Relaxed surfaces of W4B3 (C2/m)

Miller indices refer to the conventional cell with roughly a = 11.4 Å, b = 3.1 Å, c = 4.7 Å, beta = 100.8°. A slab's termination, or an adsorbate's site, needn't be the most stable one. Unless it was free, the lattice is the bulk crystal's, which may come from another functional.

A (001) slab (9 B and 12 W atoms), relaxed in r2SCAN:
21
Lattice="3.0891 0 0 1.5446 5.67 0 0 0 27.5512" pbc="T T F"
B 3.089 3.202 7.583
W 1.545 1.652 7.896
W 1.545 4.462 8.421
B 3.089 0.84 9.111
W 3.089 2.83 10.005
W 1.545 0.275 10.531
B 1.545 4.242 10.971
B 3.089 4.087 11.971
W 1.545 2.367 12.387
W 1.545 5.458 12.979
B 3.089 1.775 13.776
W 3.089 3.763 14.572
W 1.545 1.183 15.165
B 1.545 5.133 15.58
B 3.089 4.979 16.58
W 1.545 3.276 17.021
W 3.089 0.72 17.546
B 3.089 2.711 18.44
W 3.089 4.758 19.13
W 1.545 1.899 19.655
B 3.089 0.348 19.968

A (001) slab with BW4 beyond the crystal's formula (16 B and 24 W atoms), relaxed in r2SCAN:
40
Lattice="5.8766 0 0 -1.6239 5.9611 0 0 0 27.5512" pbc="T T F"
B 3.021 0.86 7.691
B 2.307 3.801 7.7
W 1.133 1.984 7.998
W 0.366 4.823 7.992
W 4.041 2.703 8.474
W 3.092 5.662 8.48
B 0.828 0.223 9.137
W 2.736 0.76 10.044
W 1.842 3.693 9.997
W -0.131 1.607 10.52
W -0.941 4.507 10.512
B 3.708 2.623 10.933
B 2.909 5.587 10.952
B 3.134 4.052 11.947
B 3.96 1.082 11.977
W 1.883 2.119 12.41
W 1.084 5.094 12.407
W 4.849 2.925 12.993
W 4.043 5.899 12.978
B 1.713 0.467 13.776
B 0.901 3.447 13.776
W 3.635 0.995 14.573
W 2.829 3.97 14.558
W 0.717 1.8 15.144
W -0.081 4.776 15.141
B 4.544 2.842 15.604
B 3.718 5.812 15.574
B 4.769 1.307 16.599
B 3.97 4.271 16.618
W 2.742 2.387 17.04
W 1.933 5.287 17.031
W 0.689 0.173 17.508
W -0.04 3.202 17.554
B 2.598 0.71 18.414
W 4.586 1.232 19.071
W 3.638 4.191 19.077
W 1.435 2.071 19.56
W 0.668 4.91 19.554
B 0.404 0.074 19.86
B -0.505 3.093 19.851

A (001) slab with B4W2 beyond the crystal's formula (16 B and 18 W atoms), relaxed in r2SCAN:
34
Lattice="3.0891 0 0 0 11.3399 0 0 0 28.5283" pbc="T T F"
W 1.545 10.561 8.852
B 0 8.918 9.116
B 0 0.598 9.343
B 1.545 8.451 9.565
W 1.545 1.672 10.481
B 0 3.287 10.474
W 0 7.196 10.643
W 0 10.14 11.179
W 1.545 4.473 11.331
B 0 0.879 11.813
B 1.545 6.536 11.955
W 1.545 8.525 12.772
W 0 2.772 12.888
W 1.545 0.263 13.222
W 0 5.978 13.356
B 0 9.924 13.741
B 1.545 4.225 13.776
B 0 4.079 14.787
B 1.545 9.778 14.752
W 0 8.025 15.172
W 1.545 2.399 15.307
W 0 11.23 15.64
W 1.545 5.477 15.756
B 1.545 7.466 16.573
B 0 1.784 16.715
W 1.545 9.53 17.197
W 0 3.863 17.349
W 0 6.806 17.885
W 1.545 0.991 18.048
B 0 10.716 18.054
B 1.545 5.552 18.963
B 0 2.065 19.185
B 0 5.085 19.412
W 1.545 3.442 19.676

A (001) slab with BW4 beyond the crystal's formula (7 B and 12 W atoms), relaxed in r2SCAN:
19
Lattice="3.0891 0 0 1.5446 5.67 0 0 0 27.5512" pbc="T T F"
B 3.089 2.992 7.801
W 1.545 1.417 8.117
W 1.545 4.469 8.484
W 3.089 2.764 10.079
W 1.545 0.305 10.448
B 1.545 4.305 10.896
B 3.089 4.111 11.958
W 1.545 2.395 12.432
W 1.545 5.44 12.975
B 3.089 1.775 13.776
W 3.089 3.78 14.577
W 1.545 1.156 15.12
B 1.545 5.109 15.593
B 3.089 4.916 16.655
W 1.545 3.245 17.103
W 3.089 0.786 17.473
W 3.089 4.751 19.067
W 1.545 2.134 19.434
B 3.089 0.558 19.75

A (001) slab with B2W2 beyond the crystal's formula (14 B and 18 W atoms), relaxed in r2SCAN:
32
Lattice="3.0891 0 0 0 11.3399 0 0 0 25.7737" pbc="T T F"
W 0 5.129 7.532
B 1.545 3.504 7.738
B 0 3.034 8.207
B 1.545 8.815 9.067
W 0 7.181 9.169
W 1.545 1.737 9.256
W 1.545 4.549 9.818
W 0 10.063 9.925
B 0 0.844 10.447
B 1.545 6.564 10.52
W 0 2.847 11.399
W 1.545 8.469 11.495
W 1.545 0.31 11.906
W 0 5.917 11.902
B 1.545 4.225 12.384
B 0 9.927 12.367
B 0 4.075 13.406
B 1.545 9.778 13.389
W 1.545 2.352 13.868
W 0 8.086 13.872
W 1.545 5.534 14.279
W 0 11.156 14.374
B 0 1.819 15.327
B 1.545 7.439 15.253
W 0 3.939 15.849
W 1.545 9.453 15.956
W 1.545 0.925 16.517
W 0 6.822 16.605
B 1.545 5.187 16.706
B 0 10.969 17.567
B 1.545 10.499 18.036
W 0 8.873 18.242
